Relaxed structures from a DFT study of interstitial H in amorphous InGaZnO4 of low density (5.24 g/cm³)

They can include metastable forms and reference structures, such as a clean host or a free molecule. Learned potentials proposed many of the starting structures, and made any amorphous part.

A periodic cell (Ga24HIn24O96Zn24, charge +1), relaxed in HSE06:
169
Lattice="13.4899 0 0 0 13.4899 0 0 0 13.4899" pbc="T T T"
In 4.887 2.836 0.02
Ga 0.111 4.153 0.024
O 11.623 8.287 0.066
O 10.103 11.245 0.346
O 5.606 0.793 0.474
O 9.326 2.725 0.632
Zn 8.225 12.196 0.561
O 2.978 2.114 0.74
O 7.216 10.541 0.67
Ga 7.619 7.409 0.885
In 7.522 1.744 0.954
O 7.9 5.594 0.965
O 0.561 9.166 1.339
In 3.844 0.187 1.501
O 2.601 6.612 1.486
O 8.76 0.205 1.591
O 10.738 4.84 1.6
Zn 0.752 6.118 1.629
Ga 12.414 8.458 1.734
Zn 10.74 0.426 1.837
O 6.074 3.119 1.838
O 0.646 4.073 1.775
O 3.302 10.431 1.776
Zn 2.386 8.686 1.894
Ga 10.036 3.252 2.244
Ga 10.411 10.984 2.2
Ga 7.359 10.072 2.392
O 7.665 8.187 2.543
In 1.781 2.608 2.601
O 12.808 6.898 2.642
O 11.335 2.082 2.706
H 4.34 3.362 2.737
In 7.076 4.725 2.731
O 5.622 6.313 2.687
O 11.165 9.376 2.69
O 11.376 12.353 2.88
O 2.535 0.738 3.013
Ga 11.403 5.778 3.002
O 3.509 3.74 3.086
In 3.651 5.853 3.144
O 8.888 10.607 3.158
O 8.602 3.35 3.317
O 5.762 9.881 3.256
Ga 4.178 10.88 3.323
O 4.598 12.697 3.273
Ga 5.605 8.019 3.446
O 3.638 7.979 3.468
Zn 9.562 8.625 3.638
O 0.519 2.219 4.226
Ga 12.23 2.723 4.195
O 10.357 6.834 4.158
O 11.937 4.546 4.289
Ga 3.656 0.383 4.43
Zn 12.006 11.799 4.556
O 7.426 5.3 4.718
O 3.277 10.432 4.828
Zn 8.676 3.701 5.171
O 3.956 5.356 5.166
O 4.425 1.833 5.265
O 5.725 7.921 5.301
Zn 3.252 8.579 5.282
O 11.77 1.545 5.544
Zn 8.836 6.512 5.523
O 8.73 8.758 5.531
O 0.143 12.264 5.543
In 0.273 0.807 5.772
Ga 4.014 3.547 5.772
In 11.665 6.025 5.932
O 11.442 10.588 5.936
Zn 2.133 11.517 5.934
In 5.832 5.867 6.004
O 2.952 13.256 6.001
O 9.892 4.958 6.212
Ga 7.076 8.583 6.399
O 2.455 7.563 6.628
Ga 10.233 9.37 6.561
O 8.772 2.593 6.715
O 2.417 3.687 6.662
O 5.597 3.931 6.704
Zn 1.879 5.623 6.793
Zn 10.401 1.437 6.866
O 13.416 5.753 6.86
O 7.45 6.814 7.029
O 10.95 7.745 7.018
Zn 4.34 0.719 7.06
Zn 13.088 10.903 7.075
O 1.435 10.318 7.241
O 6.193 0.729 7.613
O 0.599 1.459 7.634
In 6.923 2.716 7.735
O 6.442 9.557 7.756
Ga 9.838 4.152 7.884
Ga 1.723 8.658 7.914
Ga 1.984 2.595 8.084
O 9.582 10.101 8.129
O 10.287 0.061 8.162
Zn 10.577 11.753 8.382
O 3.517 1.692 8.547
O 11.001 2.781 8.461
Zn 13.057 6.361 8.631
O 8.141 4.322 8.696
O 10.862 5.556 8.712
O 5.213 6.701 8.701
O 2.197 5.642 8.772
O 0.164 8.223 8.759
O 12.339 11.124 8.826
Zn 10.4 7.469 8.887
Zn 12.899 2.203 9.014
Zn 5.084 8.827 8.985
In 7.197 6.199 9.081
Ga 6.869 0.066 9.171
O 3.108 8.512 9.32
In 7.917 9.731 9.329
Ga 3.557 6.611 9.414
O 7.655 11.957 9.503
O 1.08 3.122 9.581
O 5.907 3.11 9.618
O 8.618 7.622 9.624
O 8.104 1.384 9.709
In 10.204 1.225 9.909
Ga 4.603 1.904 10.004
In 12.688 9.612 10.088
O 5.393 0.238 10.327
Zn 11.154 4.597 10.335
O 6.314 8.929 10.434
O 12.978 5.587 10.45
O 12.168 1.304 10.579
In 1.441 4.877 10.587
In 7.744 3.262 10.688
O 11.106 8.312 10.669
O 9.855 3.218 11.082
O 7.525 5.482 11.101
Ga 8.49 12.131 11.124
O 2.98 6.379 11.204
Zn 2.192 8.354 11.179
O 10.157 12.85 11.152
Zn 8.98 6.869 11.424
O 8.642 10.296 11.387
O 0.33 8.542 11.523
O 3.863 2.198 11.663
O 10.543 5.801 11.921
In 12.353 7.01 11.983
O 12.067 10.722 12.037
O 5.208 10.918 12.232
In 5.45 12.969 12.246
Ga 12.547 1.428 12.33
O 1.591 10.962 12.281
O 0.889 0.982 12.426
O 1.528 3.835 12.383
In 6.7 9.439 12.374
Zn 1.531 12.757 12.416
O 7.532 12.981 12.401
Ga 2.251 2.187 12.496
In 10.263 9.423 12.469
O 6.864 3.079 12.633
Ga 11.183 12.243 12.564
In 6.596 5.228 12.88
O 8.586 8.109 12.946
O 3.107 8.606 12.891
O 12.213 3.125 12.963
In 10.303 4.099 13.02
Zn 0.198 9.836 13.031
In 3.833 6.746 13.197
In 3.445 10.62 13.209
O 3.418 12.821 13.176
O 4.642 4.892 13.291
O 13.453 5.942 13.346
O 6 7.499 13.346
O 11.788 0.195 13.479

A periodic cell (Ga24HIn24O96Zn24, charge +1), relaxed in r2SCAN:
169
Lattice="13.4899 0 0 0 13.4899 0 0 0 13.4899" pbc="T T T"
Ga 0.346 4.032 0.01
O 5.953 7.735 0.035
O 11.64 8.203 0.061
O 5.579 0.826 0.415
O 10.13 11.207 0.352
In 7.564 1.661 0.65
O 9.322 2.789 0.555
Zn 8.264 12.161 0.571
O 7.195 10.581 0.692
Ga 7.586 7.438 0.894
O 8.017 5.678 1.069
O 3.465 2.476 1.288
O 0.594 9.094 1.317
O 6.345 3.368 1.371
O 8.815 0.218 1.501
Zn 0.817 6.142 1.498
O 2.691 6.546 1.471
In 3.876 0.265 1.561
O 10.819 4.78 1.585
Ga 12.434 8.415 1.726
O 0.7 4.092 1.783
Zn 2.449 8.637 1.841
O 3.261 10.451 1.833
Zn 10.753 0.412 1.856
H 3.977 2.934 1.991
Ga 9.984 3.245 2.22
Ga 10.438 10.945 2.208
Ga 7.346 10.079 2.415
O 12.848 6.813 2.547
O 7.617 8.186 2.591
O 11.276 2.065 2.738
O 5.551 6.269 2.724
O 11.19 9.335 2.688
In 7.058 4.758 2.785
In 1.743 2.723 2.866
O 11.364 12.345 2.89
O 2.363 0.723 2.954
Ga 11.438 5.726 3.015
O 8.91 10.566 3.161
O 8.583 3.375 3.333
In 3.566 5.866 3.29
O 5.753 9.906 3.288
O 4.514 12.727 3.329
Ga 5.62 8.008 3.437
Ga 4.16 10.885 3.362
O 3.638 8.024 3.478
O 3.36 3.803 3.626
Zn 9.565 8.577 3.626
O 10.382 6.816 4.137
Ga 12.143 2.655 4.276
O 11.93 4.5 4.332
Ga 3.453 0.373 4.41
O 0.452 2.235 4.378
Zn 11.925 11.846 4.604
O 7.391 5.359 4.776
O 3.335 10.481 4.928
Zn 8.654 3.751 5.168
O 4.328 1.744 5.254
O 5.696 7.972 5.323
Zn 3.438 8.597 5.348
O 3.806 5.617 5.409
Ga 3.9 3.58 5.501
Zn 8.831 6.534 5.539
O 8.731 8.722 5.532
O 11.748 1.42 5.593
O 0.064 12.231 5.587
In 0.352 0.761 5.861
Zn 2.051 11.505 5.902
In 11.704 5.983 5.995
O 11.393 10.609 5.974
O 2.608 13.372 5.978
O 9.878 4.965 6.191
In 5.766 5.906 6.153
O 5.551 3.856 6.438
Ga 7.072 8.595 6.419
Ga 10.237 9.325 6.563
O 8.742 2.589 6.687
O 2.482 3.721 6.717
Zn 2.064 5.718 6.712
O 2.571 7.704 6.747
O 0.062 5.802 6.789
Zn 10.329 1.395 6.854
Zn 4.271 0.762 6.976
O 10.98 7.72 7.036
O 7.451 6.848 7.094
Zn 13.042 10.94 7.123
O 1.424 10.472 7.362
O 6.139 0.69 7.563
In 6.833 2.713 7.589
O 0.581 1.647 7.687
O 6.456 9.58 7.793
Ga 9.774 4.152 7.856
Ga 1.785 8.81 7.967
Ga 2.063 2.654 8.114
O 9.591 10.04 8.143
O 10.301 0.03 8.169
O 10.941 2.757 8.407
Zn 10.524 11.711 8.365
O 3.451 1.529 8.559
O 8.06 4.351 8.631
Zn 13.398 6.395 8.588
O 5.176 6.642 8.6
O 10.815 5.509 8.667
O 2.081 5.732 8.827
O 0.222 8.299 8.76
Zn 12.761 2.176 8.898
Zn 10.469 7.424 8.916
O 12.303 11.167 8.873
Zn 5.088 8.881 8.994
Ga 6.925 0.015 9.074
In 7.169 6.252 9.18
Ga 3.531 6.676 9.373
O 3.162 8.6 9.386
In 7.955 9.671 9.372
O 5.865 3.088 9.485
O 7.737 11.93 9.478
O 8.119 1.36 9.619
O 8.684 7.58 9.701
O 1.402 3.085 9.835
In 10.2 1.199 9.921
Ga 4.693 1.776 9.885
In 12.727 9.637 10.107
O 5.47 0.14 10.264
Zn 11.18 4.597 10.276
O 13.005 5.579 10.353
O 6.333 8.792 10.445
O 12.205 1.345 10.53
In 7.776 3.27 10.527
O 11.155 8.308 10.665
In 1.482 5.103 10.815
O 9.91 3.198 11.043
Ga 8.504 12.144 11.134
O 7.56 5.405 11.21
O 3.071 6.489 11.215
O 10.181 12.863 11.197
Zn 2.278 8.422 11.275
Ga 1.986 2.238 11.379
O 8.636 10.304 11.413
O 3.787 1.95 11.51
Zn 8.981 6.794 11.504
O 0.391 8.538 11.536
O 10.617 5.783 11.897
In 12.409 6.993 11.959
O 12.107 10.693 12.065
O 0.953 0.997 12.239
O 5.193 10.918 12.165
In 5.447 12.97 12.23
Ga 12.591 1.371 12.294
O 1.632 10.979 12.314
O 6.846 2.779 12.352
O 1.81 3.745 12.413
In 6.693 9.447 12.387
Zn 1.612 12.785 12.44
O 7.552 13.013 12.421
In 10.282 9.375 12.466
Ga 11.216 12.21 12.592
O 12.383 3.091 12.92
O 4.817 4.891 12.949
In 10.486 4.064 12.994
O 8.587 8.106 12.953
O 3.124 8.601 13.027
In 6.865 4.8 13.107
O 0.233 5.835 13.112
Zn 0.248 9.835 13.05
In 4.785 2.817 13.179
In 4.035 6.755 13.239
In 3.487 10.636 13.28
O 3.433 12.849 13.254
O 11.864 0.171 13.48

A periodic cell (Ga24HIn24O96Zn24, charge +1), relaxed in HSE06:
169
Lattice="13.4899 0 0 0 13.4899 0 0 0 13.4899" pbc="T T T"
Ga 0.322 4.025 0.001
O 5.948 7.748 0.025
O 11.634 8.213 0.059
O 5.587 0.84 0.408
O 10.137 11.216 0.365
O 9.319 2.798 0.549
Zn 8.272 12.178 0.567
In 7.559 1.689 0.668
O 7.231 10.577 0.705
Ga 7.58 7.452 0.876
O 7.994 5.689 1.035
O 3.486 2.488 1.283
O 0.578 9.105 1.324
O 6.348 3.377 1.362
O 8.802 0.242 1.503
Zn 0.818 6.116 1.497
O 2.692 6.541 1.477
In 3.896 0.29 1.561
O 10.812 4.776 1.593
Ga 12.432 8.406 1.725
O 0.708 4.065 1.766
Zn 2.436 8.645 1.843
O 3.256 10.455 1.846
Zn 10.749 0.399 1.877
H 3.978 2.954 1.989
Ga 9.987 3.237 2.212
Ga 10.438 10.934 2.214
Ga 7.357 10.076 2.424
O 12.85 6.807 2.542
O 7.618 8.185 2.575
In 7.083 4.764 2.749
O 5.562 6.26 2.747
O 11.187 9.324 2.682
O 11.265 2.06 2.75
O 2.391 0.747 2.945
In 1.745 2.725 2.87
O 11.36 12.328 2.903
Ga 11.452 5.715 3.017
O 8.915 10.56 3.173
O 8.578 3.365 3.31
In 3.578 5.863 3.278
O 5.752 9.908 3.268
O 4.517 12.736 3.316
Ga 5.618 8.014 3.425
Ga 4.167 10.894 3.361
O 3.644 8.014 3.471
O 3.344 3.812 3.625
Zn 9.575 8.567 3.633
O 10.412 6.806 4.148
Ga 12.146 2.649 4.277
O 11.945 4.492 4.332
Ga 3.466 0.383 4.403
O 0.448 2.209 4.361
Zn 11.938 11.82 4.614
O 7.436 5.359 4.727
O 3.343 10.48 4.92
Zn 8.66 3.734 5.149
O 4.325 1.75 5.259
O 5.722 7.964 5.3
Zn 3.423 8.594 5.333
O 3.83 5.617 5.388
Ga 3.899 3.585 5.499
Zn 8.859 6.525 5.547
O 8.74 8.697 5.547
O 11.752 1.428 5.601
O 0.068 12.237 5.596
In 0.343 0.757 5.851
Zn 2.071 11.504 5.911
In 5.811 5.881 6.029
In 11.707 5.975 5.989
O 11.412 10.576 5.982
O 2.627 13.366 5.962
O 9.892 4.942 6.188
O 5.571 3.859 6.408
Ga 7.075 8.57 6.423
Ga 10.242 9.312 6.577
O 8.715 2.572 6.665
O 2.5 3.736 6.728
Zn 2.063 5.73 6.73
O 2.557 7.714 6.743
Zn 10.304 1.381 6.843
O 0.048 5.805 6.797
Zn 4.271 0.74 6.975
O 10.964 7.697 7.039
O 7.415 6.806 7.075
Zn 13.061 10.925 7.134
O 1.445 10.473 7.37
O 6.141 0.685 7.573
In 6.82 2.705 7.572
O 0.593 1.648 7.665
O 6.472 9.555 7.79
Ga 9.769 4.138 7.852
Ga 1.799 8.815 7.983
Ga 2.071 2.651 8.107
O 9.587 10.039 8.144
O 10.311 0.027 8.173
O 10.922 2.741 8.391
Zn 10.537 11.706 8.369
O 3.455 1.528 8.553
O 8.055 4.322 8.622
Zn 13.403 6.42 8.59
O 10.777 5.494 8.682
O 5.191 6.7 8.744
Zn 12.733 2.127 8.848
O 2.092 5.757 8.843
O 0.222 8.32 8.76
Zn 10.435 7.407 8.919
O 12.308 11.148 8.88
Zn 5.108 8.862 9.022
Ga 6.919 0.017 9.088
In 7.174 6.208 9.153
Ga 3.525 6.694 9.432
O 3.149 8.607 9.408
In 7.954 9.688 9.373
O 5.877 3.062 9.47
O 7.741 11.938 9.482
O 8.121 1.344 9.647
O 8.64 7.575 9.684
O 1.436 3.098 9.821
In 10.194 1.197 9.916
Ga 4.689 1.772 9.883
In 12.705 9.621 10.114
O 5.462 0.141 10.279
Zn 11.168 4.607 10.289
O 13.003 5.596 10.357
O 12.191 1.358 10.513
In 7.777 3.253 10.523
O 6.339 8.925 10.475
O 11.141 8.296 10.67
In 1.467 5.098 10.795
O 9.901 3.195 11.041
Ga 8.51 12.146 11.133
O 7.561 5.39 11.191
O 10.177 12.879 11.21
O 3.028 6.489 11.252
Zn 2.259 8.437 11.301
Ga 1.99 2.253 11.368
O 8.667 10.315 11.414
O 3.792 1.986 11.507
Zn 8.968 6.797 11.492
O 0.367 8.541 11.541
O 10.609 5.777 11.909
In 12.394 6.993 11.97
O 12.086 10.69 12.062
O 0.95 1 12.19
O 5.186 10.941 12.246
In 5.45 12.975 12.241
Ga 12.591 1.366 12.272
O 1.631 10.989 12.341
O 6.845 2.796 12.352
O 1.772 3.755 12.391
In 6.695 9.483 12.411
O 7.545 12.994 12.415
In 10.28 9.379 12.47
Zn 1.629 12.802 12.455
Ga 11.211 12.21 12.593
O 12.368 3.077 12.915
O 8.587 8.112 12.943
In 10.483 4.056 12.989
O 4.816 4.906 12.961
O 3.126 8.611 13.044
In 6.856 4.813 13.076
O 0.181 5.824 13.135
Zn 0.233 9.845 13.051
In 4.795 2.83 13.177
In 4.028 6.766 13.245
In 3.469 10.647 13.305
O 3.436 12.868 13.275
O 11.885 0.162 13.463

A periodic cell (Ga24HIn24O96Zn24, charge -1), relaxed in r2SCAN:
169
Lattice="13.4899 0 0 0 13.4899 0 0 0 13.4899" pbc="T T T"
In 4.916 2.824 0.069
Ga 0.142 4.157 0.057
O 11.691 8.331 0.081
O 10.106 11.217 0.332
O 5.615 0.748 0.45
O 9.412 2.692 0.573
O 7.098 10.565 0.617
Zn 8.212 12.144 0.578
In 7.596 1.687 0.77
O 3.005 2.148 0.791
Ga 7.774 7.352 0.791
O 7.923 5.531 0.961
O 0.588 9.11 1.425
In 3.876 0.176 1.524
O 8.82 0.183 1.513
O 2.604 6.619 1.503
O 10.8 4.843 1.563
Zn 0.741 6.16 1.647
O 6.229 3.042 1.724
Zn 10.765 0.427 1.81
O 0.689 4.106 1.796
Ga 12.391 8.47 1.805
O 3.359 10.367 1.798
Zn 2.416 8.653 2.051
Ga 10.057 3.265 2.204
O 8.181 8.323 2.228
Ga 10.378 11.003 2.221
Ga 7.401 10.016 2.321
O 11.332 2.071 2.696
In 1.879 2.68 2.694
O 5.558 6.263 2.714
O 12.769 6.883 2.675
In 6.968 4.664 2.761
O 11.144 9.404 2.771
O 11.412 12.361 2.85
O 2.53 0.708 3.004
Ga 11.371 5.744 3.047
O 8.796 10.848 3.097
O 8.657 3.449 3.299
In 3.57 5.835 3.262
O 5.849 9.726 3.267
Ga 4.283 10.786 3.334
O 4.622 12.632 3.288
O 3.643 7.969 3.541
O 3.391 3.781 3.563
Ga 5.7 7.876 3.709
Zn 9.539 8.59 3.692
O 0.506 2.187 4.202
Ga 12.219 2.683 4.21
O 10.266 6.776 4.182
H 7.292 7.505 4.232
O 11.9 4.506 4.326
Ga 3.648 0.328 4.418
Zn 11.968 11.853 4.563
O 7.141 5.01 4.842
O 3.363 10.455 4.867
Zn 8.587 3.581 5.165
O 4.442 1.745 5.263
Zn 8.582 6.334 5.27
O 3.716 5.558 5.395
Zn 3.409 8.59 5.397
O 11.795 1.463 5.538
Ga 3.841 3.538 5.472
O 8.734 9.011 5.544
O 0.149 12.233 5.501
O 5.403 8.016 5.615
In 0.406 0.781 5.752
Zn 2.113 11.509 5.856
In 11.565 6.005 6.029
O 11.426 10.716 6.01
O 2.757 13.337 5.969
O 9.77 4.93 6.155
In 5.612 5.883 6.268
Ga 7.077 8.586 6.333
O 2.314 3.594 6.556
Zn 1.946 5.633 6.629
Ga 10.233 9.443 6.587
O 8.729 2.519 6.731
O 5.332 3.863 6.673
O 2.391 7.649 6.657
O 13.436 5.776 6.79
Zn 10.435 1.418 6.854
O 7.459 6.817 6.939
Zn 4.262 0.812 7.032
O 11.032 7.836 7.012
Zn 13.102 11.012 7.099
O 1.465 10.462 7.315
O 6.135 0.713 7.593
In 6.775 2.74 7.623
O 0.556 1.425 7.656
Ga 9.744 4.12 7.827
O 6.505 9.546 7.768
Ga 1.75 8.78 7.913
Ga 1.949 2.595 8.039
O 10.274 0.068 8.171
O 9.684 10.115 8.232
O 10.975 2.785 8.421
Zn 10.631 11.782 8.426
O 5.185 6.601 8.527
O 3.441 1.648 8.579
O 8.035 4.315 8.613
O 10.768 5.537 8.614
Zn 13.365 6.404 8.571
O 2.107 5.69 8.694
O 0.234 8.299 8.806
Zn 10.511 7.487 8.85
Zn 5.11 8.848 8.932
O 12.412 11.217 8.878
Zn 12.869 2.227 8.984
In 7.225 6.265 9.032
Ga 6.845 0.073 9.147
Ga 3.529 6.614 9.311
O 3.176 8.533 9.301
In 7.958 9.721 9.331
O 8.701 7.627 9.55
O 7.617 11.952 9.505
O 1.057 3.142 9.551
O 5.85 3.088 9.572
O 8.091 1.344 9.747
In 10.196 1.242 9.914
Ga 4.564 1.88 10.007
In 12.73 9.667 10.122
Zn 11.196 4.615 10.224
O 5.367 0.217 10.309
O 13.004 5.624 10.367
O 6.347 8.758 10.391
O 12.179 1.321 10.568
In 7.72 3.269 10.595
In 1.467 4.866 10.585
O 11.151 8.324 10.66
O 9.863 3.249 11.01
O 7.54 5.487 11.042
O 3.019 6.351 11.133
Zn 2.231 8.313 11.147
Ga 8.475 12.155 11.115
O 10.166 12.839 11.136
Zn 9.042 6.836 11.316
O 8.614 10.312 11.386
O 0.385 8.541 11.548
O 3.875 2.163 11.694
O 10.601 5.8 11.854
In 12.394 7.015 11.961
O 12.091 10.721 12.04
O 5.173 10.881 12.099
In 5.443 12.939 12.23
Ga 12.57 1.432 12.321
In 6.674 9.392 12.335
O 1.548 3.829 12.391
O 1.556 10.946 12.398
O 7.543 13.016 12.415
O 0.907 0.976 12.46
Ga 2.275 2.182 12.548
O 6.883 3.045 12.545
In 10.272 9.415 12.458
Zn 1.501 12.738 12.522
Ga 11.183 12.235 12.564
O 8.64 8.056 12.793
O 3.204 8.586 12.796
O 12.251 3.134 12.948
In 6.632 5.2 12.852
In 10.336 4.108 12.964
Zn 0.195 9.763 13.106
O 4.658 4.872 13.245
In 3.872 6.737 13.243
In 3.467 10.588 13.228
O 3.416 12.791 13.2
O 0.004 5.95 13.331
O 6.073 7.463 13.345
O 11.807 0.192 13.465

A periodic cell (Ga24HIn24O96Zn24, charge -1), relaxed in HSE06:
169
Lattice="13.4899 0 0 0 13.4899 0 0 0 13.4899" pbc="T T T"
Ga 0.145 4.151 0.046
In 4.918 2.846 0.051
O 11.692 8.342 0.076
O 10.11 11.214 0.326
O 5.615 0.773 0.433
O 9.378 2.741 0.557
O 7.088 10.545 0.604
Zn 8.208 12.143 0.617
In 7.584 1.713 0.775
O 3.016 2.171 0.782
Ga 7.769 7.383 0.788
O 7.894 5.566 0.976
O 0.559 9.123 1.447
In 3.895 0.21 1.523
O 8.821 0.229 1.484
O 2.603 6.618 1.511
O 10.797 4.834 1.572
Zn 0.736 6.152 1.635
O 6.22 3.065 1.711
Zn 10.767 0.41 1.824
O 0.7 4.094 1.778
Ga 12.367 8.471 1.807
O 3.351 10.358 1.802
Zn 2.395 8.658 2.067
Ga 10.033 3.265 2.192
O 8.191 8.352 2.226
Ga 10.352 10.996 2.22
Ga 7.383 10.027 2.319
O 11.298 2.071 2.701
In 1.876 2.687 2.706
O 5.549 6.261 2.731
O 12.758 6.883 2.665
In 6.964 4.675 2.753
O 11.088 9.385 2.764
O 11.419 12.328 2.845
O 2.571 0.744 3.004
Ga 11.391 5.718 3.049
O 8.719 11.012 2.988
O 8.637 3.445 3.289
In 3.571 5.838 3.268
O 5.834 9.727 3.258
Ga 4.277 10.796 3.329
O 4.622 12.639 3.269
O 3.634 7.957 3.546
O 3.357 3.801 3.581
Ga 5.683 7.883 3.709
Zn 9.537 8.497 3.686
O 0.483 2.151 4.18
Ga 12.205 2.675 4.2
O 10.277 6.726 4.195
H 7.284 7.533 4.218
O 11.931 4.499 4.331
Ga 3.679 0.341 4.418
Zn 12 11.813 4.551
O 7.148 5.017 4.826
O 3.359 10.451 4.854
Zn 8.565 3.555 5.156
O 4.455 1.76 5.272
Zn 8.604 6.292 5.306
O 3.738 5.561 5.395
Zn 3.409 8.588 5.394
O 11.772 1.474 5.54
Ga 3.849 3.546 5.482
O 8.746 9.012 5.515
O 0.16 12.245 5.506
O 5.412 8.011 5.615
In 0.347 0.785 5.748
Zn 2.142 11.515 5.877
In 11.569 5.98 6.04
O 11.457 10.675 5.997
O 2.831 13.312 5.968
O 9.793 4.884 6.156
In 5.631 5.884 6.243
Ga 7.092 8.579 6.314
O 2.328 3.603 6.564
Zn 1.95 5.64 6.638
Ga 10.24 9.43 6.573
O 8.693 2.504 6.726
O 5.355 3.879 6.67
O 2.38 7.662 6.656
O 13.43 5.785 6.795
Zn 10.399 1.404 6.856
O 7.462 6.81 6.932
Zn 4.276 0.783 7.04
O 11.006 7.81 7
Zn 13.12 10.996 7.105
O 1.486 10.467 7.329
O 6.145 0.713 7.619
O 0.57 1.419 7.636
In 6.761 2.737 7.629
Ga 9.741 4.099 7.835
O 6.529 9.533 7.753
Ga 1.767 8.787 7.926
Ga 1.958 2.588 8.031
O 10.277 0.058 8.182
O 9.67 10.109 8.205
O 10.963 2.766 8.415
Zn 10.632 11.768 8.425
O 3.449 1.651 8.58
O 8.034 4.303 8.615
O 10.747 5.524 8.615
Zn 13.39 6.426 8.573
O 5.203 6.607 8.561
O 2.121 5.703 8.703
Zn 10.485 7.475 8.843
O 0.245 8.32 8.809
Zn 5.129 8.848 8.929
O 12.407 11.191 8.878
Zn 12.877 2.201 8.977
In 7.234 6.243 9.025
Ga 6.852 0.077 9.173
Ga 3.542 6.618 9.33
O 3.185 8.53 9.304
In 7.961 9.73 9.324
O 1.051 3.156 9.52
O 8.679 7.62 9.549
O 7.624 11.957 9.516
O 5.865 3.065 9.576
O 8.101 1.337 9.785
In 10.198 1.236 9.915
Ga 4.567 1.873 10.011
In 12.722 9.657 10.13
Zn 11.194 4.635 10.229
O 5.368 0.216 10.331
O 13.013 5.638 10.367
O 6.353 8.824 10.395
O 12.173 1.324 10.571
In 7.726 3.265 10.603
In 1.464 4.864 10.568
O 11.152 8.315 10.658
O 9.865 3.255 11.008
O 7.537 5.484 11.042
O 3.01 6.347 11.138
Ga 8.477 12.146 11.13
Zn 2.229 8.306 11.159
O 10.157 12.85 11.154
Zn 9.037 6.836 11.321
O 8.634 10.306 11.374
O 0.377 8.543 11.551
O 3.871 2.191 11.685
O 10.607 5.797 11.863
In 12.392 7.019 11.963
O 12.077 10.718 12.03
O 5.147 10.886 12.122
In 5.444 12.928 12.242
Ga 12.583 1.418 12.318
In 6.664 9.414 12.334
O 0.922 0.983 12.445
O 1.533 3.829 12.366
O 1.559 10.951 12.428
O 7.527 12.973 12.428
Ga 2.279 2.196 12.548
O 6.877 3.067 12.542
In 10.273 9.417 12.455
Zn 1.533 12.747 12.535
Ga 11.177 12.23 12.566
O 8.655 8.057 12.797
O 3.207 8.581 12.804
In 6.645 5.212 12.854
O 12.259 3.116 12.954
In 10.364 4.096 12.953
Zn 0.185 9.768 13.111
O 4.676 4.895 13.236
In 3.457 10.582 13.245
O 3.429 12.792 13.23
O 13.466 5.938 13.332
In 3.876 6.744 13.253
O 6.079 7.484 13.337
O 11.828 0.176 13.458
